Relaxed point defects in Cu2Nb8O21 (C2/m)

Each is one defect in a periodic cell, named by the atoms that it adds and removes. Nearby atoms may have rearranged, and its site needn't be the most stable one. Unless it was free, the lattice is the bulk crystal's, which may come from another functional.

One interstitial Cu atom (Cu7Nb24O63, charge +3), loosely relaxed in r2SCAN:
94
Lattice="-1.8122 0 10.0304 10.5738 0 -0.0021 5.2869 9.6492 -0.001" pbc="T T T"
Cu 10.56 1.633 0.013
Cu 5.271 1.674 0.01
Cu 5.282 4.826 0.008
Cu 10.529 4.802 0.011
Nb 7.817 6.417 0.65
Nb 7.909 0.003 0.665
Nb 2.572 3.22 0.665
O 9.862 0.016 1.081
O 5.977 0.157 1.122
O 2.608 1.165 1.08
O 7.93 2.053 1.086
O 4.565 3.238 1.096
O 11.256 3.224 1.113
O 7.977 4.38 1.08
O 13.247 5.269 1.092
O 9.855 6.334 1.09
O 5.958 6.427 1.103
O 13.193 7.605 1.081
Cu 10.374 8.156 1.128
O 8.025 8.481 1.064
Nb 2.673 0.025 2.742
O 2.649 3.208 2.769
Nb 7.973 3.207 2.758
O 7.941 6.434 2.756
Nb 13.274 6.43 2.762
O 13.224 9.646 2.773
O 4.248 1.192 3.137
O 9.533 2.012 3.133
O 6.396 4.407 3.144
O 4.242 7.636 3.119
O 9.569 8.449 3.066
O 6.395 8.453 3.092
O 1.108 1.181 3.19
O 6.398 2.028 3.192
Nb 4.705 3.222 3.169
O 9.52 4.407 3.18
O 4.244 5.236 3.17
O 11.68 5.229 3.159
Nb 9.993 6.373 3.197
O 11.68 7.612 3.161
Nb 15.282 9.648 3.169
Nb 5.982 0.028 3.425
Nb 11.247 3.206 3.383
Nb 5.96 6.43 3.379
O 7.974 9.594 4.847
O 7.95 3.198 4.89
O 2.658 6.439 4.894
O 4.373 3.211 5.026
O 9.649 6.502 5.026
O 14.938 9.632 5.02
O 11.369 3.218 5.166
O 6.097 6.462 5.162
O 11.352 9.617 5.204
Nb 2.767 0.023 6.63
Nb 8.075 3.2 6.673
Nb 2.788 6.425 6.678
O 2.346 2.029 6.832
O 4.493 1.177 6.902
O 7.642 1.184 6.899
O 9.796 1.999 6.933
Nb 4.044 3.21 6.879
O 2.357 4.407 6.937
O 9.796 4.394 6.865
O 4.511 5.223 6.894
O 7.64 5.231 6.881
Nb 9.33 6.362 6.857
O 4.499 7.624 6.92
O 7.645 7.617 6.926
O 12.923 8.454 6.929
Nb 4.04 9.637 6.873
O 9.762 8.434 6.997
Nb 6.074 0.02 7.314
Nb 0.778 3.205 7.299
O 6.097 3.2 7.283
Nb 6.046 6.426 7.29
O 11.379 6.422 7.296
O 6.092 9.639 7.274
O 2.761 0.149 8.926
O 8.063 3.216 8.942
Cu 8.922 8.14 8.93
O -1.123 0.009 8.972
O 6.097 1.166 8.976
O 0.847 2.051 8.967
O 4.177 3.231 8.957
O 11.326 4.376 8.975
O 6.091 5.265 8.962
O 9.462 6.328 8.971
O 2.784 6.434 8.956
O 6.095 7.598 8.969
O 11.334 8.481 8.983
Nb 0.83 0.005 9.382
Nb 6.166 3.218 9.389
Nb 11.492 6.411 9.403
Cu 3.466 8.042 10.024

One interstitial Cu atom (Cu7Nb24O63, charge -1), loosely relaxed in r2SCAN:
94
Lattice="-1.8122 0 10.0304 10.5738 0 -0.0021 5.2869 9.6492 -0.001" pbc="T T T"
Cu 10.614 1.632 0.047
Cu 10.503 4.787 0.008
Cu 5.249 4.86 0.037
Cu 5.277 8.012 0.044
Nb 8.037 0.003 0.645
Nb 2.572 3.22 0.658
Nb 7.84 6.428 0.667
O 6.229 0.033 1.12
O 2.628 1.142 1.109
O 8.141 2.061 1.086
O 4.555 3.217 1.069
O 11.262 3.204 1.143
O 7.868 4.379 1.094
O 13.198 5.27 1.087
O 5.957 6.41 1.144
O 9.848 6.426 1.065
O 13.358 7.595 1.086
O 7.862 8.475 1.12
O 15.288 9.639 1.145
Cu 4.393 0.005 1.162
O 2.658 3.203 2.776
Nb 8.007 3.22 2.761
O 7.943 6.429 2.778
Nb 13.293 6.424 2.756
O 13.311 9.645 2.807
Nb 7.887 9.643 2.9
O 4.293 1.176 3.111
O 6.451 1.996 3.124
Nb 4.729 3.186 3.138
O 9.545 4.431 3.102
O 4.247 5.222 3.146
Nb 10.015 6.451 3.132
O 11.727 7.634 3.143
O 9.581 8.473 3.101
O 1.104 1.21 3.231
O 9.548 2.035 3.217
O 6.401 4.378 3.184
O 11.699 5.252 3.175
O 4.257 7.619 3.192
Nb 4.71 9.646 3.209
O 6.398 8.411 3.259
Nb 11.251 3.239 3.373
Nb 5.955 6.395 3.382
Nb 11.315 9.644 3.399
O 2.718 0.013 4.936
O 7.968 3.235 4.886
O 2.677 6.426 4.901
O 4.39 3.188 5.016
O 9.658 6.472 4.998
O -0.855 0.007 5.061
O 11.392 3.233 5.168
O 6.09 6.384 5.181
O 11.378 9.642 5.183
Nb 8.099 3.227 6.684
Nb 2.806 6.432 6.697
Nb 2.813 0.005 6.752
Nb 9.305 0.001 6.889
O 4.519 1.195 6.94
O 7.63 1.205 6.86
O 2.365 2.03 6.904
O 9.801 2.017 6.914
Nb 4.07 3.232 6.864
O 2.365 4.414 6.896
O 9.82 4.412 6.871
O 7.67 5.253 6.869
Nb 9.356 6.426 6.858
O 4.509 7.628 6.878
O 7.65 7.641 6.934
O 9.806 8.454 6.927
O 12.92 8.461 6.889
O 4.517 5.235 6.951
O 0.79 -0.001 7.295
Nb 6.068 0.005 7.32
Nb 0.782 3.219 7.294
O 6.126 3.229 7.275
Nb 6.07 6.425 7.283
O 11.4 6.437 7.273
O -1.207 0.012 8.936
O 2.753 0.027 8.935
O 8.105 3.214 8.912
O 9.51 6.35 8.946
O 2.785 6.449 8.928
O 6.129 1.172 8.974
O 0.798 2.045 8.969
O 4.261 3.321 8.965
O 0.823 4.374 8.963
O 6.199 5.287 8.971
O 6.005 7.603 8.969
O 11.368 8.484 8.974
Nb 6.219 3.228 9.403
Nb 11.47 6.431 9.399
Nb 6.021 9.637 9.372
Cu 3.345 1.775 9.707
Cu 8.514 7.879 9.678

One interstitial Cu atom (Cu7Nb24O63, atomic moments summing to 0.9 μB), loosely relaxed in r2SCAN:
94
Lattice="-1.8122 0 10.0304 10.5738 0 -0.0021 5.2869 9.6492 -0.001" pbc="T T T"
Cu 10.612 1.63 0.047
Cu 10.506 4.79 0.002
Cu 5.256 4.862 0.035
Cu 5.271 8.016 0.04
Nb 8.029 0 0.648
Nb 2.566 3.223 0.662
Nb 7.831 6.426 0.669
Cu 4.393 0.011 1.15
O 6.226 0.039 1.131
O 2.634 1.148 1.118
O 8.132 2.058 1.086
O 4.563 3.224 1.077
O 11.26 3.207 1.141
O 7.872 4.378 1.092
O 13.209 5.27 1.089
O 5.953 6.418 1.147
O 9.845 6.424 1.069
O 13.349 7.597 1.087
O 7.867 8.479 1.123
O 15.282 9.641 1.15
O 2.658 3.211 2.776
Nb 8.005 3.217 2.753
O 7.938 6.432 2.776
Nb 13.293 6.428 2.753
O 13.308 9.648 2.815
Nb 7.885 9.645 2.88
O 4.281 1.18 3.13
O 6.441 2.002 3.121
Nb 4.727 3.194 3.131
O 9.538 4.434 3.115
Nb 10.014 6.452 3.124
O 11.72 7.636 3.14
O 9.573 8.477 3.106
Nb 9.992 0.002 3.21
O 1.108 1.211 3.235
O 9.55 2.036 3.213
O 6.4 4.381 3.186
O 4.246 5.222 3.156
O 11.692 5.257 3.164
O 4.258 7.622 3.189
O 6.397 8.422 3.25
Nb 11.251 3.244 3.377
Nb 5.958 6.398 3.388
Nb 11.314 9.647 3.407
O 2.706 -0.001 4.935
O 7.964 3.223 4.886
O 2.672 6.425 4.897
O 4.387 3.193 5.015
O 9.656 6.469 4.996
O -0.857 0.002 5.064
O 11.397 3.24 5.168
O 6.099 6.4 5.181
O 11.385 9.646 5.188
Nb 2.813 0.001 6.744
Nb 8.1 3.221 6.679
Nb 2.808 6.429 6.69
O 4.52 1.192 6.931
O 7.638 1.197 6.877
O 2.368 2.026 6.905
O 9.805 2.014 6.91
Nb 4.071 3.225 6.864
O 2.375 4.408 6.903
O 9.821 4.411 6.871
O 4.528 5.231 6.927
O 7.671 5.251 6.871
Nb 9.359 6.421 6.856
O 4.511 7.626 6.887
O 7.654 7.633 6.938
O 9.809 8.449 6.925
O 12.923 8.456 6.887
Nb 14.597 9.645 6.896
Nb 6.072 0.002 7.323
Nb 0.783 3.218 7.3
O 6.128 3.221 7.273
Nb 6.071 6.424 7.298
O 11.404 6.431 7.271
O 6.082 9.645 7.293
O -1.209 0.01 8.941
O 2.762 0.019 8.931
O 8.103 3.214 8.914
O 9.511 6.348 8.941
O 2.788 6.445 8.931
O 6.116 1.171 8.974
O 0.799 2.047 8.974
O 4.254 3.325 8.953
O 0.825 4.377 8.965
O 6.19 5.279 8.969
O 6.018 7.598 8.973
O 11.371 8.481 8.973
Nb 6.221 3.222 9.398
Nb 11.478 6.43 9.396
Nb 6.028 9.641 9.364
Cu 3.336 1.781 9.696
Cu 8.524 7.875 9.683

One interstitial Cu atom (Cu17Nb64O168, charge +1), relaxed in r2SCAN:
249
Lattice="-8.7616 0 -10.0284 -12.386 0 10.0325 -1.8122 12.8655 10.0304" pbc="T T T"
O -9.481 -0.001 -8.944
O -11.399 -0.001 -7.26
Nb -9.348 0.002 -6.883
O -7.647 1.185 -6.872
O -9.801 2.016 -6.883
O -11.38 3.212 -5.141
O -9.668 6.43 -5.008
O -13.238 0.002 -4.876
O -7.948 3.217 -4.875
Nb -16.523 0.001 -3.35
Nb -11.244 3.214 -3.351
Nb -5.942 0.039 -3.272
Nb -9.99 0.002 -3.144
O -14.811 1.199 -3.135
O -11.677 1.188 -3.139
O -4.236 1.202 -3.126
O -9.525 2.015 -3.135
O -6.388 2.03 -3.14
O -9.528 4.413 -3.134
O -6.391 4.408 -3.132
O -11.679 5.242 -3.14
Nb -9.989 6.433 -3.141
O -13.22 3.216 -2.757
O -7.933 6.432 -2.756
Nb -13.263 -0.001 -2.735
O -7.927 0.006 -2.747
Nb -7.981 3.223 -2.734
O -16.551 0.003 -1.1
O -5.988 0.01 -1.08
O -13.244 1.164 -1.072
O -2.667 1.162 -1.074
O -7.95 2.05 -1.071
O -15.139 3.215 -1.078
O -11.268 3.216 -1.099
O -4.565 3.214 -1.078
O -7.959 4.383 -1.071
O -13.234 5.265 -1.071
O -9.852 6.424 -1.08
O -13.247 7.598 -1.069
O -7.948 8.484 -1.075
O -11.25 9.647 -1.101
Nb -18.429 0.005 -0.656
Nb -7.883 0.002 -0.63
Nb -13.145 3.213 -0.642
Nb -7.857 6.43 -0.643
Cu -15.86 1.606 0.008
Cu -10.574 1.611 0.008
Cu -5.286 1.616 0.021
Cu -15.859 4.825 0.005
Cu -10.577 4.819 0.008
Cu -5.28 4.829 0.008
Cu -10.573 8.03 -0.004
Cu -10.576 11.26 -0.005
Nb -7.997 9.648 0.64
Nb -2.716 0.001 0.652
Nb -18.576 3.225 0.652
Nb -8.002 3.218 0.657
Nb -13.293 6.427 0.656
O -11.295 0.002 1.092
O -4.591 0.002 1.113
O -18.483 1.173 1.073
O -7.913 1.166 1.087
O -13.191 2.047 1.084
O -2.611 2.049 1.083
O -16.582 3.216 1.093
O -9.878 3.215 1.111
O -6.008 3.224 1.092
O -13.199 4.378 1.085
O -7.902 5.268 1.086
O -15.167 6.426 1.113
O -11.296 6.433 1.092
O -4.588 6.433 1.112
O -7.913 7.6 1.082
O -13.193 8.481 1.087
O -9.885 9.644 1.1
O -13.205 10.812 1.085
Nb -18.457 0.024 2.716
Nb -13.174 3.209 2.748
Nb -2.595 3.214 2.746
Nb -7.883 6.431 2.747
Nb -13.194 9.649 2.748
O -7.934 9.634 2.747
Nb -7.885 0.001 2.755
O -18.5 3.215 2.768
O -7.926 3.216 2.769
Nb -18.458 6.432 2.755
O -13.217 6.425 2.77
O -6.333 1.2 3.146
O -14.76 2.021 3.149
O -11.619 2.016 3.147
O -4.179 2.025 3.146
O -11.621 4.409 3.144
O -1.043 4.412 3.144
O -9.466 5.242 3.147
O -6.334 5.237 3.147
O -9.481 7.621 3.145
O -6.325 7.632 3.143
O -14.761 8.455 3.15
Nb -5.839 9.629 3.124
O -11.63 10.839 3.136
O -9.474 11.666 3.108
Nb -11.155 0.001 3.15
O -16.915 1.194 3.154
O -9.466 1.19 3.155
Nb -16.445 3.217 3.153
Nb -5.868 3.215 3.152
O -14.755 4.402 3.155
O -4.179 4.404 3.152
O -20.04 5.24 3.152
O -16.907 5.232 3.153
Nb -11.165 6.416 3.152
O -16.91 7.63 3.151
O -11.64 8.442 3.153
Nb -16.449 9.648 3.16
O -14.76 10.84 3.153
Nb -9.953 9.621 3.291
Nb -4.62 0.003 3.363
Nb -20.475 3.217 3.367
Nb -9.903 3.213 3.362
Nb -15.195 6.427 3.367
Nb -4.612 6.424 3.364
O -13.196 3.211 4.889
O -18.481 6.429 4.894
O -7.91 6.444 4.888
O -13.199 9.649 4.888
Cu -7.992 10.779 4.901
O -7.915 12.802 4.915
O -16.769 3.208 5.024
O -6.192 3.22 5.021
O -11.479 6.432 5.021
O -16.764 9.648 5.027
O -6.267 9.685 5.009
O -11.455 12.852 5.02
O -9.707 9.708 5.122
O -9.764 3.219 5.152
O -15.051 6.435 5.156
O -4.476 6.433 5.154
Nb -13.053 3.216 6.679
Nb -18.341 6.435 6.684
Nb -7.771 6.436 6.679
Nb -2.47 9.646 6.673
Nb -13.055 9.651 6.676
Nb -11.801 0 6.886
O -13.492 1.189 6.893
O -11.338 2.017 6.894
O -8.203 2.028 6.887
Nb -17.081 3.231 6.894
Nb -6.516 3.218 6.89
O -11.34 4.414 6.893
O -8.205 4.411 6.891
O -16.624 5.238 6.899
O -13.492 5.242 6.89
O -6.054 5.24 6.898
Nb -11.804 6.425 6.89
O -16.625 7.632 6.9
O -13.486 7.624 6.896
O -6.049 7.634 6.887
O -2.917 7.625 6.896
O -21.909 8.45 6.896
O -11.331 8.449 6.875
O -18.778 8.459 6.892
O -8.205 8.473 6.899
Nb -17.088 9.649 6.898
O -18.775 10.841 6.896
O -11.33 10.846 6.887
O -16.623 11.666 6.899
O -13.486 11.676 6.89
O -6.053 11.668 6.907
Nb -6.49 9.63 6.959
O -8.2 10.848 7.035
O -9.743 0.001 7.268
O -15.03 3.219 7.275
Nb -9.787 3.217 7.289
Nb -15.072 6.438 7.298
O -9.745 6.436 7.274
Nb -4.496 6.426 7.295
Nb -20.358 9.65 7.29
O -15.028 9.649 7.274
Nb -9.813 9.633 7.332
O -4.456 9.645 7.276
Nb -4.49 12.861 7.297
O -11.664 0.001 8.947
O -13.078 3.217 8.932
O -18.368 6.433 8.936
O -11.665 6.433 8.95
O -7.796 6.44 8.933
O -13.072 9.649 8.928
O -11.674 12.864 8.949
O -9.759 2.056 8.952
O -9.771 4.385 8.955
O -15.046 5.268 8.96
O -15.053 7.6 8.961
O -9.776 8.48 8.97
O -16.947 9.646 8.957
O -6.372 9.644 8.981
O -20.343 10.814 8.954
O -9.82 10.812 8.979
O -15.043 11.699 8.958
O -4.47 11.693 8.96
Nb -14.953 3.216 9.39
Nb -9.671 6.427 9.391
Nb -14.949 9.649 9.389
Nb -4.354 9.645 9.398
Cu -12.38 1.61 10.034
Cu -12.386 4.822 10.038
Cu -17.667 8.035 10.035
Cu -12.386 8.042 10.039
Cu -17.662 11.262 10.031
Cu -12.4 11.255 10.041
Cu -7.111 8.034 10.056
Cu -7.104 11.262 10.061
Nb -15.098 6.432 10.687
Nb -9.824 9.647 10.702
Nb -15.103 12.864 10.685
O -11.688 3.212 11.141
O -15.009 4.38 11.116
O -9.712 5.267 11.116
O -13.103 6.433 11.123
O -9.727 7.595 11.119
O -14.998 8.483 11.117
O -11.7 9.646 11.149
O -7.827 9.65 11.127
O -18.389 9.651 11.121
O -15.009 10.814 11.116
O -20.282 11.704 11.102
O -9.718 11.702 11.122
O -16.979 12.863 11.143
O -15.023 6.429 12.802
Nb -14.969 9.649 12.777
O -9.743 9.649 12.806
O -15.028 12.863 12.802
Nb -12.966 6.43 13.183
O -11.278 7.622 13.188
O -13.43 8.448 13.182
O -16.555 8.454 13.188
O -16.562 10.831 13.187
O -13.431 10.849 13.178
O -18.72 11.663 13.162
O -11.28 11.674 13.182
O -8.146 11.668 13.181
Nb -11.719 9.648 13.397
Nb -17.003 12.862 13.395
O -15.003 9.646 14.919
O -9.718 12.864 14.92
O -13.296 12.864 15.049
O -11.575 9.652 15.186
O -16.872 12.86 15.186
O -13.149 10.846 16.92
O -15.303 11.67 16.922
